Relaxed structures from a DFT study of one Ni atom on free-standing graphene with a four-atom hole (one C and its three neighbours) whose 6 rim atoms each carry one H

They can include metastable forms and reference structures, such as a clean host or a free molecule. Learned potentials proposed many of the starting structures, and made any amorphous part.

A slab (C68H6Ni, net moment 2 μB), relaxed in r2SCAN+rVV10:
75
Lattice="14.7285 0 0 -7.3642 12.7552 0 0 0 14" pbc="T T F"
H -6.207 10.856 5.473
H -5.136 12.722 5.485
C 2.516 0.076 6.538
C 8.56 10.538 6.522
H 6.103 11.561 6.62
H 0.4 1.687 6.662
C -4.889 9.884 6.869
C 7.322 9.85 6.926
C -3.665 10.619 6.93
C -3.641 12.048 6.878
C 2.492 1.487 6.96
C 1.3 2.182 7.02
C 6.123 10.534 6.978
C -4.899 8.509 7.154
C -2.446 9.915 7.188
C -2.456 12.743 7.162
C 4.914 1.424 7.279
C 3.702 2.147 7.284
C -3.675 7.796 7.321
C 8.587 7.786 7.263
C -2.449 8.501 7.327
C 7.355 8.474 7.255
C -1.222 10.625 7.321
C -1.225 12.039 7.317
C 7.358 -0.001 7.448
C 6.126 2.126 7.424
C 1.224 3.539 7.438
C 8.585 6.386 7.417
C 6.131 7.79 7.442
C 4.911 9.923 7.394
Ni -6.398 12.193 7.351
C 7.355 1.419 7.473
C 3.682 3.549 7.471
C 6.127 3.546 7.501
C 2.452 4.252 7.531
C 4.906 4.256 7.535
C 7.352 4.258 7.524
C 7.356 5.675 7.494
C 9.812 5.676 7.477
C -3.685 6.384 7.46
C 6.13 6.377 7.521
C -1.223 7.789 7.487
C 0.005 8.501 7.52
C 4.907 8.504 7.497
C 0.008 9.919 7.476
C 1.222 12.052 7.549
C 8.566 2.134 7.568
C 8.574 3.553 7.555
C 9.798 4.269 7.574
C -2.464 5.672 7.573
C -0.001 5.651 7.642
C 2.453 5.668 7.626
C 4.905 5.671 7.582
C -1.23 6.376 7.59
C 1.227 6.372 7.616
C 3.681 6.378 7.626
C 1.23 7.793 7.588
C 3.682 7.796 7.606
C 2.459 8.506 7.597
C 2.47 9.93 7.61
C 1.228 10.632 7.565
C 3.699 10.64 7.621
C 9.801 0.014 7.675
C 9.79 1.429 7.684
C 11.02 3.562 7.696
C -0.002 4.232 7.663
C 12.25 4.261 7.701
C 10.995 2.155 7.805
C 3.678 12.072 7.822
C -1.254 3.535 7.857
C 12.193 1.461 8.108
C 12.165 0.058 8.183
C 13.391 2.19 8.209
H -0.448 1.661 8.527
H 5.705 12.305 8.494

A slab (C68H6Ni), relaxed in r2SCAN+rVV10:
75
Lattice="14.7285 0 0 -7.3642 12.7552 0 0 0 14" pbc="T T F"
H -6.198 10.842 5.495
H -5.123 12.701 5.493
C 2.53 0.066 6.546
C 8.572 10.53 6.546
H 0.418 1.683 6.64
H 6.117 11.552 6.643
C -4.877 9.877 6.892
C -3.652 10.612 6.947
C -3.628 12.04 6.891
C 2.507 1.48 6.954
C 1.316 2.178 7.002
C 7.335 9.843 6.955
C 6.137 10.527 7.004
C -4.887 8.502 7.176
C -2.433 9.908 7.202
C -2.443 12.736 7.175
C 4.927 1.417 7.288
C 3.715 2.14 7.285
C -3.661 7.789 7.333
C 8.6 7.78 7.29
C -2.436 8.493 7.336
C 7.369 8.467 7.286
C -1.209 10.617 7.335
C -1.212 12.031 7.332
C 6.139 2.119 7.437
C 1.239 3.533 7.419
C 8.599 6.379 7.439
C 4.924 9.915 7.42
Ni -6.384 12.188 7.367
C 7.367 1.411 7.487
C 3.696 3.542 7.47
C 6.14 3.539 7.516
C 2.466 4.246 7.523
C 4.92 4.249 7.546
C 7.365 4.251 7.542
C 7.369 5.668 7.517
C 9.825 5.669 7.489
C -3.672 6.376 7.466
C 6.144 6.37 7.546
C -1.21 7.781 7.489
C 6.144 7.783 7.472
C 0.018 8.493 7.526
C 4.92 8.496 7.523
C 0.021 9.912 7.488
C 0.006 12.747 7.464
C 8.579 2.127 7.58
C 8.588 3.545 7.568
C 0.012 4.225 7.642
C 9.812 4.261 7.581
C 0.012 5.644 7.628
C -2.45 5.663 7.567
C 2.466 5.661 7.624
C 4.918 5.664 7.599
C -1.216 6.368 7.582
C 1.24 6.365 7.611
C 3.694 6.371 7.637
C 1.243 7.786 7.592
C 3.695 7.789 7.624
C 2.472 8.498 7.611
C 2.483 9.923 7.628
C 1.241 10.624 7.581
C 3.711 10.632 7.642
C 1.234 12.045 7.566
C 9.814 0.007 7.689
C 9.803 1.422 7.692
C 11.035 3.554 7.692
C 12.265 4.252 7.689
C 11.009 2.147 7.804
C -1.239 3.526 7.837
C 3.691 12.065 7.837
C 12.209 1.454 8.103
C 12.179 0.052 8.191
C 13.408 2.181 8.19
H -0.43 1.652 8.504
H 5.718 12.301 8.507

A slab (C68H6Ni, net moment 2 μB), relaxed in r2SCAN+rVV10:
75
Lattice="14.7285 0 0 -7.3642 12.7552 0 0 0 14" pbc="T T F"
H 5.968 11.231 5.429
H -6.163 11.415 5.574
C 8.584 10.456 6.076
C 7.372 9.836 6.348
C 6.12 10.579 6.327
C -4.903 9.887 6.463
C -3.686 10.624 6.631
C -4.897 8.487 6.722
C 7.374 8.472 6.737
C 4.933 0.009 6.815
H 0.432 1.586 6.769
C 8.605 7.781 6.802
C -2.462 9.923 6.777
C 4.909 9.917 6.783
C -1.211 12.049 6.837
C -3.68 12.063 6.764
C 7.381 0 6.914
C 2.533 0.062 6.926
C 4.947 1.426 6.921
C 8.607 6.374 6.95
C -3.671 7.789 6.876
C 6.149 7.791 6.889
C -2.447 8.5 6.868
C 4.914 8.51 6.912
C 0 9.919 6.946
C -1.223 10.628 6.854
C 7.386 1.42 6.964
C 2.524 1.454 6.962
C 6.171 2.133 6.967
C 8.61 2.128 7.047
C 1.324 2.16 6.983
C 3.744 2.156 6.986
C 6.161 3.552 7.018
C 7.383 4.258 7.027
C 7.381 5.673 6.998
C 9.832 5.671 7.022
C -3.672 6.377 7.014
C 6.153 6.386 6.998
C -1.221 7.792 7.002
C 3.69 7.801 7.046
C 0.005 8.5 7.002
C 2.462 8.501 7.029
C 2.462 9.919 7.011
C 1.233 10.628 6.988
C 3.698 10.632 7.012
C 1.24 12.043 6.976
Ni 6.531 12.293 6.977
C 9.825 1.422 7.148
C 8.608 3.548 7.055
C 3.713 3.564 7.071
C 4.938 4.269 7.056
C 9.827 4.259 7.098
C -2.448 5.671 7.138
C 4.927 5.68 7.069
C -1.221 6.376 7.133
C 1.234 6.373 7.141
C 3.696 6.384 7.106
C 1.231 7.788 7.06
H -5.783 12.338 7.108
C 2.467 12.747 7.115
C 1.248 3.529 7.184
C 11.046 3.553 7.23
C 2.48 4.259 7.165
C 0.005 5.652 7.209
C 2.47 5.673 7.164
C 3.68 12.041 7.239
C 11.028 2.141 7.291
C 0.001 4.24 7.335
C -2.455 4.26 7.289
C -1.241 3.551 7.517
C 12.224 0 7.687
C 12.215 1.455 7.659
C 13.369 2.188 7.898
H -0.523 1.689 8.371
H 5.367 12.295 8.571

A slab (C68H6Ni, net moment 2 μB), relaxed in r2SCAN+rVV10:
75
Lattice="14.7285 0 0 -7.3642 12.7552 0 0 0 14" pbc="T T F"
H -6.159 11.42 5.328
H 0.764 2 5.543
H 6.141 11.536 5.687
C 8.597 10.437 5.773
C 7.363 9.803 6.013
C 6.139 10.497 6.008
C -4.919 9.878 6.176
C 7.367 8.437 6.388
C 9.821 8.473 6.441
C 4.946 9.911 6.432
C -3.688 10.623 6.373
C 8.598 7.757 6.493
C -2.462 9.926 6.501
C -3.683 12.04 6.543
C 1.181 2.107 6.594
C -3.68 7.789 6.603
C 6.137 7.764 6.564
C -2.45 8.504 6.584
C 4.921 8.486 6.585
C -1.221 10.632 6.59
C -1.215 12.046 6.597
C -2.447 12.749 6.595
C 2.506 0.039 6.712
C 7.378 -0.001 6.672
Ni -0.37 1.004 6.718
C 2.471 1.409 6.695
C 4.912 1.409 6.679
C 7.368 1.412 6.727
C 3.69 2.129 6.699
C 6.139 2.118 6.721
C 6.132 3.531 6.749
C 7.362 5.649 6.709
C -3.681 6.38 6.749
C 6.134 6.353 6.691
C 8.595 6.353 6.666
C -1.226 7.809 6.712
C 3.692 7.792 6.718
C 0.01 8.514 6.706
C 2.47 8.513 6.704
C 0.012 9.929 6.662
C 2.49 9.94 6.685
C 1.248 10.638 6.697
C 3.726 10.651 6.673
C 1.247 12.052 6.715
C 9.84 0.004 6.84
C 8.591 2.123 6.812
C 3.675 3.538 6.757
C 8.589 3.536 6.819
C 4.9 4.24 6.761
C 7.36 4.238 6.762
C 4.905 5.658 6.764
C 9.819 5.665 6.768
C 1.23 6.389 6.848
C 3.681 6.374 6.793
C 1.239 7.81 6.754
C 9.819 1.422 6.902
C 1.201 3.545 6.894
C 2.43 4.245 6.857
C 9.815 4.252 6.872
C -2.454 5.686 6.871
C -0.002 5.688 6.932
C 2.447 5.67 6.864
C -1.228 6.394 6.853
C 3.718 12.059 6.913
H -5.794 12.282 6.891
C 11.03 3.558 7.024
C 11.018 2.151 7.069
C -2.458 4.277 7.056
C -0.009 4.269 7.064
C 12.23 0.058 7.336
C -1.251 3.597 7.265
C 12.205 1.449 7.414
C 13.418 2.211 7.72
H 5.728 12.266 7.73
H -0.802 2.005 8.672

A slab (C68H6Ni, net moment 2 μB), relaxed in r2SCAN+rVV10:
75
Lattice="14.7285 0 0 -7.3642 12.7552 0 0 0 14" pbc="T T F"
H 5.602 12.367 5.346
H -6.021 11.015 5.488
H -0.454 1.665 5.662
C 12.101 0.083 5.788
C 12.167 1.467 6.017
C 13.379 2.184 5.993
C 3.646 12.067 6.192
C 10.984 2.148 6.399
C -1.259 3.51 6.416
C 3.676 10.63 6.386
C 9.788 0.005 6.457
C 9.78 1.421 6.509
C 2.459 9.916 6.508
C 4.901 9.915 6.549
C 11.015 3.549 6.57
C 12.248 4.243 6.58
C 3.671 7.776 6.585
C 2.45 8.488 6.586
C 4.896 8.491 6.587
C 1.222 10.617 6.594
C -6.134 10.67 6.559
C 1.218 12.038 6.616
C 8.564 2.126 6.68
C 8.572 3.544 6.718
C -0.008 4.197 6.65
C 9.795 4.258 6.698
C -0.005 5.621 6.668
C 2.445 5.64 6.694
C -2.466 5.653 6.713
C 4.899 5.657 6.71
C 7.352 5.669 6.742
C 1.221 6.347 6.68
C -1.231 6.352 6.694
C 3.671 6.357 6.653
C 6.124 6.369 6.708
C -1.224 7.768 6.749
C 1.225 7.772 6.654
C 6.124 7.786 6.666
C 8.587 7.793 6.745
C 0 8.482 6.703
C 7.358 8.485 6.685
C 0.008 9.902 6.716
C 7.344 9.9 6.688
C 6.142 10.555 6.726
Ni -6.308 12.562 6.677
C 7.356 1.409 6.778
C 6.127 3.539 6.813
C 2.442 4.223 6.815
C 4.903 4.244 6.797
C 7.35 4.253 6.763
C 9.808 5.668 6.765
C 8.582 6.383 6.756
C 11.04 6.372 6.791
C -4.907 8.519 6.847
C -2.45 8.487 6.845
C -0.003 12.744 6.76
C 6.133 2.119 6.872
C 1.216 3.498 6.886
C 3.68 3.53 6.881
C -3.681 7.791 6.861
C -4.898 9.931 6.879
C -2.441 9.902 6.928
C -1.217 10.613 6.855
H 6.169 11.619 6.921
C -1.218 12.028 6.875
C 4.925 1.413 7.017
C 3.711 2.128 7.05
C -3.668 10.619 7.053
C -2.438 12.735 7.052
C 1.291 2.127 7.305
C -3.632 12.03 7.251
C 2.507 1.45 7.387
C 2.556 0.019 7.697
H 0.385 1.653 7.693
H -5.236 12.445 8.654
